Relaxed crystal structures

MgCo2O3 (C2/m), relaxed in r2SCAN+U:
{"group": "C2/m", "cell": {"a": 5.222, "b": 9.04, "c": 5.176, "beta": 109.68}, "sites": [["Mg", "4g", 0, 0.167, 0], ["Co", "2b", 0, 0.5, 0], ["Co", "2c", 0, 0, 0.5], ["Co", "4h", 0, 0.6655, 0.5], ["O", "4i", 0.2437, 0, 0.2461], ["O", "8j", 0.2507, 0.331, 0.2448]]}

Li2Co3MnO6 (C2/m), relaxed in r2SCAN+U:
{"group": "C2/m", "cell": {"a": 5.123, "b": 8.825, "c": 5.048, "beta": 109.91}, "sites": [["Li", "4g", 0, 0.1639, 0], ["Mn", "2b", 0, 0.5, 0], ["Co", "2c", 0, 0, 0.5], ["Co", "4h", 0, 0.6708, 0.5], ["O", "4i", 0.2698, 0, 0.2353], ["O", "8j", 0.2352, 0.3437, 0.2432]]}

LiCoCrO3 (C2/m), relaxed in r2SCAN+U:
{"group": "C2/m", "cell": {"a": 5.062, "b": 8.866, "c": 5.069, "beta": 108.27}, "sites": [["Cr", "4g", 0, 0.165, 0], ["Li", "2b", 0, 0.5, 0], ["Li", "2c", 0, 0, 0.5], ["Co", "4h", 0, 0.6606, 0.5], ["O", "4i", 0.2301, 0, 0.2368], ["O", "8j", 0.2469, 0.3226, 0.2348]]}

Li3Co4Cr3O10 (C2), relaxed in r2SCAN+U:
{"group": "C2", "cell": {"a": 5.089, "b": 14.717, "c": 5.113, "beta": 109.22}, "sites": [["Li", "2b", 0, 0, 0.5], ["Co", "2b", 0, 0.1994, 0.5], ["Co", "2b", 0, 0.4024, 0.5], ["Co", "2b", 0, 0.603, 0.5], ["Co", "2b", 0, 0.8044, 0.5], ["Cr", "2a", 0, 0.0992, 0], ["Cr", "2a", 0, 0.3013, 0], ["Cr", "2a", 0, 0.5012, 0], ["Li", "2a", 0, 0.7052, 0], ["Li", "2a", 0, 0.8977, 0], ["O", "4c", 0.2556, 0.0065, 0.2341], ["O", "4c", 0.2365, 0.2009, 0.2333], ["O", "4c", 0.2315, 0.3994, 0.231], ["O", "4c", 0.2534, 0.5957, 0.2369], ["O", "4c", 0.26, 0.8005, 0.2498]]}

LiCo2MnO4 (P-1), relaxed in r2SCAN+U:
{"group": "P-1", "cell": {"a": 5.067, "b": 3.037, "c": 5.091, "alpha": 88.27, "beta": 107.15, "gamma": 87.81}, "sites": [["Mn", "1a", 0, 0, 0], ["Li", "1e", 0.5, 0.5, 0], ["Co", "1f", 0.5, 0, 0.5], ["Co", "1g", 0, 0.5, 0.5], ["O", "2i", 0.7705, 0.0134, 0.2479], ["O", "2i", 0.2557, 0.5523, 0.2438]]}

LiCo3CrO5 (C2), relaxed in r2SCAN+U:
{"group": "C2", "cell": {"a": 5.148, "b": 14.933, "c": 5.11, "beta": 109.16}, "sites": [["Co", "2a", 0, 0.5, 0], ["Co", "2b", 0, 0.0036, 0.5], ["Co", "2b", 0, 0.2013, 0.5], ["Co", "2b", 0, 0.3967, 0.5], ["Co", "2b", 0, 0.6, 0.5], ["Co", "2b", 0, 0.799, 0.5], ["Cr", "2a", 0, 0.6998, 0], ["Cr", "2a", 0, 0.9006, 0], ["Li", "2a", 0, 0.1067, 0], ["Li", "2a", 0, 0.2956, 0], ["O", "4c", 0.2445, 0.9933, 0.247], ["O", "4c", 0.2617, 0.2, 0.2474], ["O", "4c", 0.2622, 0.4016, 0.2451], ["O", "4c", 0.2412, 0.6055, 0.2429], ["O", "4c", 0.2365, 0.8001, 0.2318]]}
